Relaxed crystal structures

Be2SiS4 (I-42m), relaxed in HSE06:
{"group": "I-42m", "cell": {"a": 4.997, "c": 9.533}, "sites": [["Si", "2a", 0, 0, 0], ["Be", "4d", 0, 0.5, 0.25], ["S", "8i", 0.2482, 0.2482, 0.1267]]}

SiS2 (I-42d), relaxed in HSE06:
{"group": "I-42d", "cell": {"a": 5.441, "c": 31.048}, "sites": [["Si", "4a", 0, 0, 0], ["Si", "8c", 0, 0, 0.0889], ["S", "8d", 0.2257, 0.25, 0.125], ["S", "16e", 0.7708, 0.1905, 0.0445]]}

Be2Si9S20 (P-42m), relaxed in HSE06:
{"group": "P-42m", "cell": {"a": 5.225, "c": 26.743}, "sites": [["Si", "1a", 0, 0, 0], ["Si", "2g", 0, 0, 0.1041], ["Si", "2g", 0, 0, 0.2082], ["Si", "2g", 0, 0, 0.3123], ["Si", "2g", 0, 0, 0.4157], ["Be", "2f", 0.5, 0, 0.5], ["S", "4n", 0.2179, 0.2179, 0.0521], ["S", "4n", 0.2179, 0.2179, 0.8438], ["S", "4n", 0.2178, 0.2178, 0.2603], ["S", "4n", 0.219, 0.219, 0.6359], ["S", "4n", 0.2503, 0.2503, 0.4572]]}

SiS2 (I4122), relaxed in HSE06:
{"group": "I4_122", "cell": {"a": 5.455, "c": 42.145}, "sites": [["Si", "8c", 0, 0, 0.0331], ["Si", "8c", 0, 0, 0.0985], ["S", "8d", 0.2088, 0.2088, 0], ["S", "16g", 0.7755, 0.1951, 0.0658], ["S", "8f", 0.2265, 0.25, 0.125]]}

Be2Si9S20 (I-42m), relaxed in HSE06:
{"group": "I-42m", "cell": {"a": 5.271, "c": 53.595}, "sites": [["Si", "2a", 0, 0, 0], ["Si", "4e", 0, 0, 0.0519], ["Si", "4e", 0, 0, 0.1039], ["Si", "4e", 0, 0, 0.1558], ["Si", "4e", 0, 0, 0.2074], ["Be", "4d", 0, 0.5, 0.25], ["S", "8i", 0.2161, 0.2161, 0.026], ["S", "8i", 0.2161, 0.2161, 0.9221], ["S", "8i", 0.216, 0.216, 0.1299], ["S", "8i", 0.2173, 0.2173, 0.8183], ["S", "8i", 0.2401, 0.2401, 0.2293]]}

Be2Si7S16 (I-42m), relaxed in HSE06:
{"group": "I-42m", "cell": {"a": 5.219, "c": 42.544}, "sites": [["Si", "2a", 0, 0, 0], ["Si", "4e", 0, 0, 0.0654], ["Si", "4e", 0, 0, 0.1309], ["Si", "4e", 0, 0, 0.1958], ["Be", "4d", 0, 0.5, 0.25], ["S", "8i", 0.2181, 0.2181, 0.0327], ["S", "8i", 0.2181, 0.2181, 0.9018], ["S", "8i", 0.2193, 0.2193, 0.1634], ["S", "8i", 0.2419, 0.2419, 0.7765]]}

Ag2Be9S10 (P-4m2), relaxed in r2SCAN:
{"group": "P-4m2", "cell": {"a": 3.475, "c": 25.866}, "sites": [["Ag", "2g", 0, 0.5, 0.9722], ["S", "2g", 0, 0.5, 0.0782], ["Be", "2f", 0.5, 0.5, 0.1262], ["S", "2g", 0, 0.5, 0.827], ["Be", "2e", 0, 0, 0.2198], ["S", "2g", 0, 0.5, 0.2665], ["Be", "2f", 0.5, 0.5, 0.3132], ["S", "2g", 0, 0.5, 0.6401], ["Be", "2e", 0, 0, 0.4066], ["S", "2g", 0, 0.5, 0.4533], ["Be", "1c", 0.5, 0.5, 0.5]]}

Ag2Be5S6 (P-4m2), relaxed in HSE06:
{"group": "P-4m2", "cell": {"a": 3.493, "c": 16.037}, "sites": [["Ag", "2g", 0, 0.5, 0.9532], ["S", "2g", 0, 0.5, 0.1245], ["Be", "2f", 0.5, 0.5, 0.2014], ["S", "2g", 0, 0.5, 0.7238], ["Be", "2e", 0, 0, 0.3509], ["S", "2g", 0, 0.5, 0.4254], ["Be", "1c", 0.5, 0.5, 0.5]]}

Ag2Be17S18 (P-4m2), relaxed in HSE06:
{"group": "P-4m2", "cell": {"a": 3.452, "c": 45.189}, "sites": [["Ag", "2g", 0, 0.5, 0.9832], ["S", "2g", 0, 0.5, 0.0449], ["Be", "2f", 0.5, 0.5, 0.0724], ["S", "2g", 0, 0.5, 0.9008], ["Be", "2e", 0, 0, 0.1259], ["S", "2g", 0, 0.5, 0.1526], ["Be", "2f", 0.5, 0.5, 0.1794], ["S", "2g", 0, 0.5, 0.7939], ["Be", "2e", 0, 0, 0.2328], ["S", "2g", 0, 0.5, 0.2595], ["Be", "2f", 0.5, 0.5, 0.2862], ["S", "2g", 0, 0.5, 0.687], ["Be", "2e", 0, 0, 0.3397], ["S", "2g", 0, 0.5, 0.3664], ["Be", "2f", 0.5, 0.5, 0.3931], ["S", "2g", 0, 0.5, 0.5802], ["Be", "2e", 0, 0, 0.4466], ["S", "2g", 0, 0.5, 0.4733], ["Be", "1c", 0.5, 0.5, 0.5]]}

Ag2Be17S18 (P-421m), relaxed in r2SCAN:
{"group": "P-42_1m", "cell": {"a": 4.895, "c": 45.348}, "sites": [["Ag", "4e", 0.2223, 0.7223, 0.9843], ["S", "4e", 0.2422, 0.7422, 0.0449], ["Be", "4d", 0, 0, 0.0723], ["S", "4e", 0.2496, 0.7496, 0.9009], ["Be", "2c", 0, 0.5, 0.1258], ["Be", "2c", 0, 0.5, 0.8741], ["S", "4e", 0.2499, 0.7499, 0.1525], ["Be", "4d", 0, 0, 0.1793], ["S", "4e", 0.25, 0.75, 0.794], ["Be", "2c", 0, 0.5, 0.2327], ["Be", "2c", 0, 0.5, 0.7673], ["S", "4e", 0.25, 0.75, 0.2595], ["Be", "4d", 0, 0, 0.2862], ["S", "4e", 0.25, 0.75, 0.6871], ["Be", "2c", 0, 0.5, 0.3396], ["Be", "2c", 0, 0.5, 0.6604], ["S", "4e", 0.25, 0.75, 0.3664], ["Be", "4d", 0, 0, 0.3931], ["S", "4e", 0.25, 0.75, 0.5802], ["Be", "2c", 0, 0.5, 0.4465], ["Be", "2c", 0, 0.5, 0.5535], ["S", "4e", 0.25, 0.75, 0.4733], ["Be", "2b", 0, 0, 0.5]]}

BeSi4S9 (P42/mnm), relaxed in r2SCAN:
{"group": "P4_2/mnm", "cell": {"a": 5.173, "c": 48.039}, "sites": [["Si", "4e", 0, 0, 0.0289], ["Si", "4e", 0, 0, 0.0866], ["Si", "4e", 0, 0, 0.1443], ["Si", "4e", 0, 0, 0.2016], ["Be", "4d", 0, 0.5, 0.25], ["S", "4f", 0.2213, 0.2213, 0], ["S", "8j", 0.7213, 0.7213, 0.4423], ["S", "8j", 0.2212, 0.2212, 0.1154], ["S", "8j", 0.7224, 0.7224, 0.327], ["S", "8j", 0.2443, 0.2443, 0.2262]]}

SiS2 (I-4), relaxed in HSE06:
{"group": "I-4", "cell": {"a": 5.655, "c": 41.882}, "sites": [["Si", "2a", 0, 0, 0], ["Si", "4e", 0, 0, 0.0664], ["Si", "4e", 0, 0, 0.1329], ["Si", "4e", 0, 0, 0.1987], ["Si", "2c", 0, 0.5, 0.25], ["S", "8g", 0.792, 0.1953, 0.0332], ["S", "8g", 0.1909, 0.2119, 0.0996], ["S", "8g", 0.7768, 0.1805, 0.1659], ["S", "8g", 0.2124, 0.2468, 0.2251]]}
